Relaxed structures from a DFT study of a Ga dangling bond (backed by three N) near the interface of Si3N4 on the polar faces of GaN

They can include metastable forms and reference structures, such as a clean host or a free molecule. Learned potentials proposed many of the starting structures, and made any amorphous part.

A reaction's end (FGa75H22N146Si50), relaxed in HSE06:
294
Lattice="11.4786 0 0 -0.4415 11.4701 0 -0.2932 -0.2245 23.9293" pbc="T T T"
H 7.254 10.304 0.019
N 10.162 1.234 0.448
N 0.032 6.634 0.531
N 9.183 4.407 0.679
N 6.997 1.967 0.807
N 3.843 2.716 0.833
N 0.764 3.57 0.831
N 6.133 4.982 0.752
N 2.169 8.861 0.828
N 10.54 9.641 0.784
N 4.307 11.088 0.772
N 1.689 0.436 0.852
N 3.06 5.78 0.873
N 8.307 7.361 0.923
N 5.269 8.081 0.892
N 7.421 10.406 1.007
Ga 8.739 2.504 1.253
Ga 10.137 7.844 1.344
Ga 9.233 10.974 1.319
Ga 6.533 0.274 1.445
Ga 3.379 0.903 1.448
Ga 0.408 1.685 1.359
Ga 5.695 3.176 1.404
Ga 10.952 4.88 1.407
Ga 7.847 5.566 1.45
Ga 4.757 6.264 1.408
Ga 1.784 7.033 1.356
Ga 0.844 10.186 1.388
Ga 2.586 4.087 1.459
Ga 3.92 9.339 1.489
Ga 7.002 8.618 1.558
N 0.358 1.747 3.332
N 8.8 2.51 3.266
N 10.969 4.838 3.328
N 1.695 7.095 3.341
N 10.109 7.852 3.305
N 9.223 10.943 3.295
N 6.538 0.2 3.397
N 3.481 0.951 3.397
N 5.66 3.266 3.363
N 2.575 4.006 3.4
N 7.878 5.554 3.37
N 4.822 6.322 3.378
N 3.914 9.368 3.406
N 0.818 10.127 3.358
N 7.007 8.618 3.46
Ga 1.687 0.456 3.977
Ga 10.095 1.243 3.987
Ga 7.016 2 3.954
Ga 3.907 2.738 4.019
Ga 0.806 3.516 3.989
Ga 9.213 4.273 3.974
Ga 6.106 5.034 4.015
Ga 3.029 5.813 3.969
Ga -0.047 6.607 4.005
Ga 8.354 7.338 4.01
Ga 2.126 8.865 4.014
Ga 10.533 9.651 3.972
Ga 7.46 10.432 4.005
Ga 5.234 8.087 4.054
Ga 4.349 11.16 4.051
N 1.694 0.464 5.949
N 10.097 1.23 5.948
N 7.014 1.991 5.927
N 0.814 3.52 5.943
N 9.216 4.279 5.924
N 3.029 5.815 5.933
N -0.06 6.59 5.948
N 8.345 7.348 5.95
N 10.531 9.653 5.929
N 3.911 2.748 5.966
N 6.12 5.038 5.957
N 5.233 8.101 5.986
N 2.137 8.879 5.96
N 7.46 10.419 5.955
N 4.351 11.163 5.993
Ga 6.566 0.213 6.596
Ga 3.454 0.971 6.608
Ga 0.385 1.738 6.608
Ga 8.769 2.497 6.583
Ga 5.681 3.248 6.586
Ga 2.588 4.033 6.579
Ga 10.981 4.799 6.573
Ga 7.888 5.558 6.559
Ga 4.789 6.306 6.595
Ga 1.718 7.09 6.584
Ga 10.106 7.881 6.588
Ga 7.009 8.63 6.574
Ga 3.9 9.375 6.607
Ga 0.815 10.155 6.606
Ga 9.221 10.919 6.606
N 8.769 2.5 8.539
N 5.677 3.241 8.539
N 2.596 4.033 8.532
N 10.989 4.807 8.519
N 7.884 5.569 8.497
N 4.797 6.297 8.542
N 1.723 7.094 8.525
N 10.11 7.904 8.532
N 7.003 8.635 8.519
N 3.899 9.36 8.545
N 6.557 0.199 8.558
N 3.459 0.973 8.56
N 0.397 1.741 8.578
N 0.823 10.152 8.57
N 9.221 10.921 8.565
Ga 9.211 4.306 9.122
Ga -0.049 6.611 9.128
Ga 8.339 7.359 9.116
Ga 5.241 8.089 9.141
Ga 10.102 1.235 9.195
Ga 7.002 1.982 9.186
Ga 3.903 2.758 9.2
Ga 0.845 3.543 9.191
Ga 6.133 5.023 9.153
Ga 3.021 5.81 9.194
Ga 2.138 8.866 9.216
Ga 7.454 10.403 9.19
Ga 4.327 11.144 9.168
Ga 1.716 0.447 9.251
Ga 10.55 9.676 9.26
N 9.205 4.341 11.05
N -0.054 6.646 11.049
N 8.344 7.378 11.032
N 6.147 4.985 11.106
N 3.015 5.817 11.142
N 5.253 8.053 11.08
N 4.289 11.091 11.105
N 1.728 0.438 11.219
N 10.1 1.256 11.155
N 7.005 1.962 11.158
N 3.9 2.764 11.159
N 0.848 3.587 11.154
N 2.145 8.842 11.17
N 7.447 10.402 11.165
N 10.551 9.722 11.254
Ga 10.969 4.881 11.631
Ga 6.485 0.155 11.716
Ga 8.787 2.567 11.701
Ga 7.877 5.626 11.71
Ga 4.806 6.254 11.705
Ga 10.094 7.901 11.718
Ga 7.005 8.591 11.709
Ga 3.493 0.962 11.824
Ga 0.408 1.769 11.767
Ga 5.671 3.217 11.762
Ga 1.678 7.066 11.819
Ga 3.926 9.279 11.752
Ga 2.603 4.066 11.901
Ga 9.17 10.996 11.854
Ga 0.9 10.122 12.002
H 0.491 1.978 13.3
H 3.717 1.109 13.43
N 6.068 -0.005 13.546
F -0.257 11.189 13.524
N 8.936 2.952 13.56
N 10.791 5.202 13.573
N 8.092 5.783 13.626
N 5.012 6.072 13.606
N 10.006 7.827 13.625
N 6.983 8.267 13.602
N 1.412 7.1 13.75
N 2.92 4.247 13.801
N 4.069 8.644 13.751
N 8.968 0.013 13.945
N 5.542 3.109 13.861
H -0.01 4.564 14.002
N 1.614 9.751 13.958
H 6.507 3.357 14.102
Si 9.152 4.577 14.076
H 4.269 9.579 14.134
Si 8.412 7.421 14.151
Si 5.497 7.582 14.2
Si 4.527 4.621 14.344
Si -0.213 6.835 14.26
H 0.33 2.836 14.38
Si 2.395 8.315 14.502
H 9.255 10.975 14.476
Si 5.555 1.317 14.571
H 1.391 1.42 14.645
Si 6.918 11.175 14.621
Si 8.782 1.717 14.714
Si 0.627 10.617 14.959
N 0.514 3.433 15.192
N 7.203 1.373 15.285
Si 2.155 3.906 15.285
N 1.439 0.815 15.461
N 9.186 4.344 15.746
N 3.293 2.66 15.85
N 10.581 10.607 15.807
N 4.635 0.423 15.908
N 10.037 1.846 15.932
N 5.688 7.626 15.915
N 8.48 7.864 15.862
N 6.577 10.16 15.924
N -0.388 6.782 16.013
N 4.66 4.767 16.075
Si 10.577 3.471 16.194
N 2.792 8.035 16.196
Si 3.01 1.078 16.324
H 9.031 5.142 16.346
Si 11.209 0.755 16.387
N 1.946 5.243 16.417
Si 7.035 8.574 16.435
N 1.367 10.194 16.831
Si 9.825 7.599 16.906
Si 4.37 7.91 16.919
Si 5.275 10.843 16.923
Si 4.481 3.279 16.965
H 6.379 2.021 17.05
Si 3.444 5.365 17.213
Si 0.485 5.741 17.156
Si -0.243 10.191 17.349
Si 2.509 9.218 17.544
N 4.257 9.561 17.53
N 11.049 4.206 17.631
N 5.65 2.314 17.705
H 6.817 6.047 17.837
N 2.554 1.32 17.94
N 10.402 8.898 17.967
N -0.135 0.317 18.063
N 9.404 6.446 18.093
N 4.083 6.663 18.102
N 6.848 0.108 18.173
N 3.477 3.966 18.195
N 7.092 8.76 18.151
H 2.11 0.561 18.428
N 0.607 6.72 18.591
H 8.702 2.14 18.781
Si 7.935 5.992 18.793
Si 2.655 2.708 18.945
Si 7.371 10.35 18.878
Si 5.895 1.261 19.144
N 9.644 2.199 19.149
Si 10.056 3.883 19.07
N 8.353 4.424 19.335
N 2.092 8.858 19.297
Si 10.57 6.511 19.382
Si 10.354 0.676 19.469
N 8.979 10.656 19.505
Si 10.123 9.289 19.646
Si 6.502 8.116 19.714
Si 4.279 6.266 19.824
N 4.974 -0.079 19.947
Si 1.61 7.266 19.916
N 1.29 3.021 19.975
N 3.809 2.275 20.116
N 10.925 4.975 20.087
N 5.425 4.891 20.171
N 7.496 6.851 20.246
N 6.396 2.472 20.345
N 2.568 5.857 20.265
N 9.893 7.769 20.325
N 4.894 7.917 20.263
N 6.638 9.745 20.313
Si 7.104 4.043 20.43
N 2.137 0.312 20.509
Si 1.124 4.657 20.612
N -0.021 9.882 20.603
Si 1.721 10.054 20.567
Si 4.893 3.35 20.746
Si 3.773 0.717 20.803
Si 4.783 9.731 20.795
Si 1.131 1.593 21.064
H -0.378 10.681 21.138
N 10.992 0.92 21.165
N 0.7 7.355 21.535
Si 8.688 7.364 21.47
H 0.157 8.216 21.49
N 3.142 9.88 21.658
Si 7.261 10.084 21.912
N 8.371 0.272 22.154
N 7.364 4.292 22.166
N 0.776 4.826 22.321
N 8.191 8.732 22.322
N 4.52 3.621 22.404
N 9.543 6.021 22.359
N 5.53 10.14 22.394
H 7.568 0.812 22.49
N 4.074 0.929 22.474
Si 9.806 1.253 22.522
N 1.679 2.299 22.541
N 10.123 3.028 22.525
H 5.488 6.107 22.55
Si -0.167 6.232 22.635
Si 8.97 4.391 22.834
Si 5.787 4.711 22.931
Si 3.43 2.399 23.042
Si 0.381 3.35 23.041
Si 4.055 10.82 22.953
H 1.933 8.64 23.738
H 10.177 9.401 23.695
H 7.963 7.299 23.844
H 5.017 7.912 23.804

A reaction's end (FGa75H22N146Si50), relaxed in HSE06:
294
Lattice="11.4786 0 0 -0.4415 11.4701 0 -0.2932 -0.2245 23.9293" pbc="T T T"
H 7.252 10.301 0.02
N 10.163 1.232 0.445
N 0.031 6.63 0.536
N 9.185 4.405 0.681
N 6.996 1.967 0.815
N 3.84 2.715 0.834
N 0.764 3.567 0.832
N 6.134 4.982 0.758
N 2.168 8.858 0.834
N 10.541 9.637 0.787
N 4.306 11.088 0.774
N 1.688 0.434 0.86
N 3.058 5.778 0.882
N 8.308 7.359 0.925
N 5.267 8.079 0.896
N 7.42 10.403 1.008
Ga 8.742 2.501 1.249
Ga 10.137 7.841 1.346
Ga 9.234 10.973 1.316
Ga 6.531 0.271 1.444
Ga 3.379 0.903 1.45
Ga 0.405 1.683 1.358
Ga 5.692 3.175 1.403
Ga 10.953 4.876 1.41
Ga 4.756 6.262 1.412
Ga 1.782 7.031 1.362
Ga 0.843 10.184 1.391
Ga 2.584 4.084 1.462
Ga 7.848 5.563 1.452
Ga 3.919 9.339 1.49
Ga 7.002 8.615 1.557
N 0.358 1.746 3.337
N 8.801 2.508 3.268
N 10.971 4.835 3.333
N 1.693 7.092 3.35
N 10.109 7.848 3.309
N 9.223 10.941 3.296
N 6.536 0.197 3.398
N 3.479 0.95 3.403
N 5.656 3.265 3.365
N 2.572 4.003 3.406
N 7.878 5.553 3.374
N 4.819 6.319 3.383
N 3.913 9.366 3.41
N 0.818 10.125 3.364
N 7.006 8.614 3.461
Ga 7.014 1.999 3.948
Ga 1.686 0.454 3.981
Ga 10.095 1.24 3.988
Ga 3.904 2.737 4.024
Ga 0.805 3.513 3.994
Ga 9.214 4.272 3.975
Ga 6.106 5.032 4.016
Ga 3.027 5.809 3.975
Ga -0.049 6.604 4.013
Ga 8.355 7.337 4.012
Ga 2.125 8.863 4.018
Ga 10.534 9.648 3.971
Ga 7.459 10.429 4.001
Ga 5.233 8.085 4.054
Ga 4.348 11.159 4.052
N 7.009 1.991 5.921
N 9.219 4.281 5.927
N 3.026 5.809 5.944
N 10.534 9.648 5.93
N 1.693 0.46 5.959
N 10.097 1.227 5.954
N 3.906 2.748 5.976
N 0.813 3.515 5.953
N 6.12 5.036 5.958
N -0.062 6.586 5.96
N 8.348 7.348 5.954
N 5.231 8.098 5.988
N 2.135 8.877 5.967
N 7.458 10.416 5.952
N 4.348 11.162 5.997
Ga 6.567 0.212 6.591
Ga 3.454 0.97 6.613
Ga 0.385 1.735 6.617
Ga 8.762 2.499 6.572
Ga 5.678 3.247 6.587
Ga 2.582 4.029 6.595
Ga 10.982 4.793 6.586
Ga 7.888 5.558 6.56
Ga 4.788 6.303 6.595
Ga 1.716 7.088 6.59
Ga 10.107 7.881 6.599
Ga 7.008 8.628 6.572
Ga 3.899 9.372 6.607
Ga 0.813 10.152 6.612
Ga 9.22 10.91 6.598
N 8.755 2.508 8.522
N 5.671 3.243 8.54
N 10.996 4.796 8.54
N 7.885 5.572 8.496
N 4.793 6.293 8.542
N 1.721 7.093 8.534
N 10.115 7.91 8.549
N 7.002 8.631 8.515
N 3.898 9.358 8.546
N 6.56 0.198 8.553
N 3.46 0.973 8.572
N 0.395 1.731 8.6
N 2.582 4.026 8.558
N 0.822 10.148 8.585
N 9.221 10.907 8.554
Ga 9.207 4.306 9.123
Ga -0.05 6.608 9.139
Ga 8.34 7.36 9.12
Ga 5.242 8.086 9.138
Ga 10.071 1.229 9.158
Ga 6.995 1.983 9.186
Ga 3.905 2.76 9.213
Ga 0.837 3.527 9.228
Ga 6.134 5.023 9.153
Ga 3.02 5.81 9.196
Ga 2.14 8.862 9.222
Ga 7.455 10.398 9.185
Ga 4.335 11.14 9.16
Ga 1.726 0.435 9.257
Ga 10.551 9.686 9.285
N 9.202 4.346 11.046
N 8.352 7.383 11.034
N 10.046 1.249 11.088
N 6.149 4.991 11.101
N 3.011 5.816 11.142
N -0.055 6.638 11.059
N 5.256 8.052 11.074
N 7.453 10.395 11.149
N 4.301 11.086 11.097
N 6.994 1.963 11.154
N 3.903 2.772 11.178
N 0.83 3.529 11.249
N 2.152 8.842 11.18
N 1.752 0.425 11.255
N 10.563 9.755 11.318
Ga 6.501 0.147 11.713
Ga 0.351 1.693 11.681
Ga 8.774 2.571 11.695
Ga 10.955 4.876 11.658
Ga 7.877 5.63 11.714
Ga 4.809 6.258 11.706
Ga 10.096 7.906 11.735
Ga 7.009 8.594 11.707
Ga 3.539 0.967 11.81
Ga 5.683 3.231 11.79
Ga 1.677 7.063 11.819
Ga 3.941 9.28 11.751
Ga 2.613 4.079 11.927
Ga 9.141 11.019 11.891
Ga 0.931 10.107 12.022
H 4.046 1.127 13.43
F -0.067 1.156 13.388
H 2.245 2.232 13.38
N 6.114 -0.071 13.531
N 8.945 2.95 13.545
N 10.798 5.197 13.589
N 8.09 5.774 13.626
N 5.03 6.101 13.597
N 9.996 7.815 13.63
N 6.987 8.276 13.594
H 1.889 1.652 13.689
N 1.394 7.141 13.738
N 4.058 8.676 13.741
N 2.948 4.325 13.808
N 9.01 -0.017 13.934
N 5.578 3.147 13.853
H -0.02 4.527 14.01
N 1.569 9.824 13.964
H 6.543 3.38 14.107
Si 9.152 4.568 14.077
H 4.271 9.611 14.119
Si 8.401 7.412 14.151
Si 5.499 7.608 14.193
Si -0.221 6.834 14.267
Si 4.559 4.654 14.356
Si 5.533 1.283 14.503
H 0.418 2.611 14.494
Si 2.385 8.341 14.483
H 9.324 10.976 14.471
Si 6.952 11.165 14.622
Si 8.822 1.704 14.701
N 7.223 1.362 15.235
N 0.541 3.378 15.151
Si 2.167 3.903 15.268
Si 0.881 10.584 15.267
N 1.518 0.779 15.56
N 9.201 4.325 15.742
N 10.66 10.63 15.692
N 3.356 2.721 15.831
N 4.641 0.432 15.892
N 10.07 1.827 15.929
N 5.693 7.638 15.904
N 8.466 7.848 15.858
N 6.586 10.164 15.933
N -0.395 6.779 16.015
N 4.695 4.819 16.087
Si 10.599 3.446 16.174
N 2.806 8.031 16.167
Si -0.123 0.791 16.285
Si 3.024 1.161 16.299
H 9.045 5.113 16.354
N 1.938 5.238 16.406
Si 7.035 8.58 16.44
Si 9.802 7.576 16.9
Si 4.376 7.918 16.899
N 1.276 9.996 16.899
Si 5.265 10.854 16.912
H 6.381 2.011 17.033
Si 4.525 3.323 16.968
Si 3.438 5.38 17.202
Si 0.482 5.738 17.156
Si -0.369 10.187 17.309
N 4.244 9.563 17.528
N 11.058 4.203 17.612
Si 2.51 9.149 17.6
N 5.672 2.327 17.701
H 6.806 6.045 17.845
N 2.6 1.342 17.943
N 10.295 8.903 17.945
N -0.148 0.304 18.011
N 9.397 6.424 18.091
N 4.056 6.687 18.098
N 6.843 0.108 18.17
N 3.497 3.986 18.195
N 7.083 8.757 18.154
H 2.022 0.615 18.335
N 0.599 6.737 18.587
H 8.751 2.131 18.654
Si 7.927 5.986 18.798
Si 2.674 2.721 18.944
Si 7.365 10.351 18.875
Si 5.903 1.267 19.142
N 9.646 2.199 19.129
Si 10.059 3.881 19.052
N 8.354 4.42 19.338
N 2.109 8.835 19.335
Si 10.361 0.675 19.425
Si 10.564 6.505 19.376
N 8.972 10.664 19.504
Si 10.104 9.289 19.642
Si 6.5 8.116 19.717
Si 4.274 6.269 19.819
Si 1.601 7.255 19.935
N 4.978 -0.072 19.952
N 1.296 3.022 19.965
N 3.806 2.291 20.135
N 10.928 4.97 20.076
N 5.425 4.897 20.175
N 7.496 6.851 20.25
N 2.561 5.85 20.266
N 9.894 7.765 20.321
N 4.893 7.916 20.267
N 6.636 9.745 20.314
N 6.393 2.474 20.352
Si 7.109 4.038 20.432
N 2.139 0.31 20.509
Si 1.123 4.65 20.609
N -0.027 9.881 20.588
Si 1.718 10.055 20.574
Si 3.773 0.725 20.799
Si 4.896 3.358 20.756
Si 4.782 9.735 20.797
N 10.991 0.927 21.141
Si 1.132 1.594 21.052
H -0.383 10.694 21.103
N 0.695 7.354 21.547
Si 8.688 7.364 21.469
H 0.152 8.215 21.496
N 3.142 9.881 21.666
Si 7.262 10.084 21.911
N 8.371 0.27 22.155
N 7.364 4.291 22.17
N 0.772 4.823 22.319
N 8.196 8.733 22.321
N 4.522 3.626 22.415
N 9.543 6.019 22.361
N 5.531 10.141 22.398
H 7.569 0.813 22.491
N 4.074 0.931 22.475
Si 9.808 1.251 22.503
N 1.676 2.297 22.536
N 10.122 3.026 22.524
H 5.494 6.112 22.559
Si -0.169 6.228 22.639
Si 8.97 4.389 22.834
Si 5.789 4.715 22.936
Si 3.429 2.4 23.041
Si 0.379 3.346 23.039
Si 4.054 10.822 22.952
H 1.931 8.636 23.743
H 10.18 9.398 23.698
H 7.964 7.295 23.846
H 5.014 7.91 23.808

A reaction's end (FGa75H20N146Si50), relaxed in HSE06:
292
Lattice="11.4786 0 0 -0.4415 11.4701 0 -0.2932 -0.2245 23.9293" pbc="T T T"
H 7.242 10.3 0.023
N 10.163 1.234 0.446
N 0.031 6.631 0.54
N 9.186 4.407 0.685
N 6.996 1.967 0.818
N 3.841 2.716 0.838
N 0.764 3.568 0.835
N 6.135 4.984 0.764
N 2.168 8.859 0.837
N 10.539 9.638 0.79
N 4.306 11.089 0.777
N 1.687 0.434 0.862
N 3.058 5.779 0.885
N 8.307 7.36 0.928
N 5.268 8.08 0.9
N 7.418 10.403 1.01
Ga 8.742 2.502 1.252
Ga 10.136 7.841 1.35
Ga 9.232 10.974 1.317
Ga 6.531 0.272 1.448
Ga 0.405 1.683 1.36
Ga 5.693 3.176 1.408
Ga 10.954 4.877 1.414
Ga 4.756 6.263 1.417
Ga 1.782 7.031 1.366
Ga 0.842 10.184 1.393
Ga 3.378 0.903 1.452
Ga 2.584 4.084 1.465
Ga 7.848 5.564 1.457
Ga 3.919 9.339 1.493
Ga 7.002 8.616 1.563
N 0.355 1.744 3.339
N 8.799 2.507 3.271
N 10.968 4.835 3.336
N 10.106 7.847 3.313
N 9.22 10.94 3.299
N 6.534 0.196 3.402
N 3.477 0.949 3.405
N 5.654 3.264 3.369
N 2.57 4.002 3.409
N 7.876 5.552 3.378
N 4.817 6.318 3.388
N 1.691 7.091 3.353
N 3.911 9.365 3.413
N 0.815 10.124 3.367
N 7.004 8.613 3.466
Ga 1.683 0.453 3.983
Ga 10.091 1.239 3.991
Ga 7.012 1.997 3.953
Ga 3.902 2.736 4.026
Ga 0.802 3.512 3.997
Ga 9.212 4.271 3.979
Ga 6.104 5.031 4.02
Ga 3.025 5.808 3.978
Ga -0.052 6.603 4.016
Ga 8.352 7.336 4.018
Ga 2.123 8.862 4.021
Ga 10.53 9.647 3.974
Ga 7.456 10.428 4.006
Ga 5.23 8.084 4.059
Ga 4.345 11.158 4.055
N 7.005 1.987 5.926
N 9.214 4.278 5.931
N 3.022 5.806 5.946
N 10.527 9.646 5.934
N 1.688 0.458 5.96
N 10.091 1.224 5.957
N 3.902 2.744 5.976
N 0.808 3.512 5.954
N 6.115 5.034 5.962
N -0.067 6.584 5.963
N 8.343 7.345 5.96
N 5.227 8.096 5.993
N 2.131 8.874 5.97
N 7.452 10.414 5.958
N 4.344 11.158 5.998
Ga 6.56 0.209 6.598
Ga 3.449 0.966 6.615
Ga 0.379 1.732 6.617
Ga 8.758 2.496 6.577
Ga 5.673 3.244 6.59
Ga 2.578 4.025 6.595
Ga 10.977 4.791 6.588
Ga 7.883 5.555 6.564
Ga 4.783 6.3 6.6
Ga 1.712 7.085 6.594
Ga 10.102 7.878 6.602
Ga 7.003 8.625 6.579
Ga 3.894 9.371 6.613
Ga 0.808 10.148 6.613
Ga 9.214 10.908 6.604
N 8.75 2.503 8.528
N 5.665 3.238 8.542
N 10.989 4.794 8.541
N 7.878 5.567 8.502
N 4.787 6.288 8.548
N 1.716 7.087 8.537
N 6.995 8.628 8.523
N 6.549 0.195 8.56
N 3.452 0.966 8.57
N 0.386 1.728 8.598
N 2.578 4.021 8.555
N 10.107 7.905 8.553
N 3.891 9.356 8.553
N 0.814 10.142 8.583
N 9.211 10.903 8.563
Ga 9.202 4.302 9.128
Ga -0.056 6.604 9.14
Ga 8.333 7.355 9.124
Ga 5.233 8.081 9.143
Ga 10.066 1.225 9.165
Ga 6.988 1.98 9.188
Ga 3.897 2.751 9.214
Ga 0.834 3.525 9.222
Ga 6.127 5.017 9.159
Ga 3.014 5.801 9.202
Ga 2.133 8.858 9.223
Ga 7.442 10.397 9.194
Ga 4.323 11.139 9.177
Ga 1.717 0.431 9.254
Ga 10.544 9.681 9.286
N 8.343 7.377 11.038
N 10.04 1.242 11.104
N 9.197 4.34 11.052
N 6.14 4.982 11.111
N 3.002 5.801 11.148
N -0.061 6.633 11.06
N 5.245 8.044 11.08
N 4.281 11.09 11.113
N 1.723 0.419 11.236
N 6.99 1.962 11.155
N 3.894 2.756 11.169
N 0.828 3.53 11.237
N 2.142 8.835 11.181
N 7.43 10.395 11.164
N 10.551 9.746 11.32
Ga 6.475 0.157 11.724
Ga 0.35 1.7 11.663
Ga 8.767 2.567 11.701
Ga 10.954 4.87 11.658
Ga 7.87 5.623 11.719
Ga 4.797 6.248 11.711
Ga 10.089 7.898 11.736
Ga 6.998 8.586 11.708
Ga 5.664 3.215 11.778
Ga 1.673 7.053 11.82
Ga 3.929 9.278 11.751
Ga 3.49 0.96 11.86
Ga 2.611 4.051 11.93
Ga 9.129 11.007 11.881
Ga 0.923 10.106 12.019
H 3.701 1.097 13.44
F 0.071 1.308 13.415
N 6.107 0.018 13.559
N 8.941 2.947 13.552
N 10.8 5.189 13.59
N 8.086 5.767 13.633
N 5.014 6.088 13.606
N 9.994 7.806 13.631
N 6.981 8.267 13.596
N 1.396 7.128 13.741
N 4.057 8.67 13.743
N 2.95 4.267 13.806
N 9.022 -0.01 13.938
N 5.578 3.123 13.878
H -0.017 4.519 14.011
N 1.565 9.812 13.961
H 6.548 3.38 14.09
Si 9.156 4.565 14.082
H 4.264 9.603 14.128
Si 8.399 7.407 14.153
Si 5.493 7.597 14.197
Si -0.22 6.828 14.268
Si 4.551 4.637 14.367
H 0.452 2.606 14.492
Si 2.381 8.335 14.484
H 9.33 10.976 14.481
Si 5.627 1.34 14.604
Si 6.963 11.177 14.628
Si 8.857 1.708 14.715
N 0.556 3.377 15.155
N 7.275 1.371 15.296
Si 2.174 3.894 15.276
Si 0.899 10.598 15.258
N 1.546 0.79 15.554
N 9.214 4.322 15.746
N 10.677 10.648 15.682
N 4.673 0.467 15.914
N 10.098 1.831 15.935
N 3.376 2.737 15.855
N 5.695 7.641 15.907
N 8.468 7.849 15.859
N 6.59 10.168 15.93
N -0.391 6.779 16.016
N 4.703 4.83 16.096
Si 10.62 3.452 16.175
N 2.809 8.032 16.17
Si -0.089 0.803 16.285
Si 3.039 1.175 16.301
H 9.055 5.108 16.36
N 1.946 5.243 16.404
Si 7.038 8.582 16.44
Si 9.806 7.577 16.9
Si 4.379 7.923 16.901
N 1.283 10.001 16.893
Si 5.277 10.86 16.923
Si 4.537 3.341 16.992
H 6.417 2.05 17.073
Si 3.44 5.39 17.206
Si 0.491 5.744 17.156
Si -0.362 10.193 17.299
N 4.246 9.572 17.523
N 11.069 4.21 17.616
Si 2.512 9.154 17.599
N 5.691 2.354 17.726
H 6.812 6.047 17.847
N 2.61 1.351 17.946
N 10.299 8.91 17.937
N -0.134 0.308 18.011
N 9.402 6.427 18.092
N 4.061 6.695 18.103
N 6.848 0.115 18.178
N 3.501 4.003 18.21
N 7.085 8.764 18.154
H 2.033 0.622 18.337
N 0.605 6.743 18.588
H 8.759 2.137 18.656
Si 7.933 5.988 18.8
Si 2.681 2.728 18.95
Si 7.372 10.357 18.879
N 9.656 2.204 19.127
Si 10.067 3.886 19.054
Si 5.909 1.274 19.156
N 8.36 4.424 19.343
N 2.114 8.841 19.336
Si 10.372 0.68 19.422
Si 10.57 6.51 19.376
N 8.981 10.669 19.501
Si 10.111 9.294 19.637
Si 6.505 8.121 19.718
Si 4.278 6.273 19.823
Si 1.605 7.262 19.937
N 4.984 -0.068 19.957
N 1.305 3.028 19.971
N 3.819 2.293 20.135
N 10.935 4.976 20.079
N 5.43 4.901 20.181
N 7.501 6.856 20.25
N 2.566 5.858 20.273
N 9.899 7.771 20.319
N 4.898 7.922 20.269
N 6.643 9.749 20.317
N 6.403 2.477 20.368
Si 7.115 4.043 20.439
N 2.144 0.316 20.511
Si 1.129 4.656 20.614
N -0.022 9.886 20.585
Si 1.723 10.06 20.574
Si 3.778 0.729 20.803
Si 4.903 3.362 20.764
Si 4.787 9.737 20.801
N 10.996 0.932 21.142
Si 1.136 1.598 21.056
H -0.379 10.698 21.102
N 0.698 7.359 21.55
Si 8.695 7.37 21.469
H 0.153 8.219 21.498
N 3.146 9.885 21.668
Si 7.267 10.088 21.914
N 8.375 0.275 22.154
N 7.367 4.301 22.177
N 0.776 4.827 22.323
N 8.203 8.738 22.323
N 4.524 3.63 22.421
N 9.547 6.024 22.362
N 5.536 10.145 22.401
H 7.572 0.818 22.486
N 4.078 0.935 22.479
Si 9.811 1.254 22.504
N 1.679 2.3 22.541
N 10.124 3.03 22.526
H 5.49 6.116 22.566
Si -0.166 6.232 22.642
Si 8.973 4.394 22.838
Si 5.79 4.72 22.942
Si 3.431 2.403 23.046
Si 0.382 3.35 23.042
Si 4.058 10.825 22.955
H 1.93 8.636 23.746
H 10.176 9.397 23.701
H 7.963 7.294 23.849
H 5.016 7.909 23.812
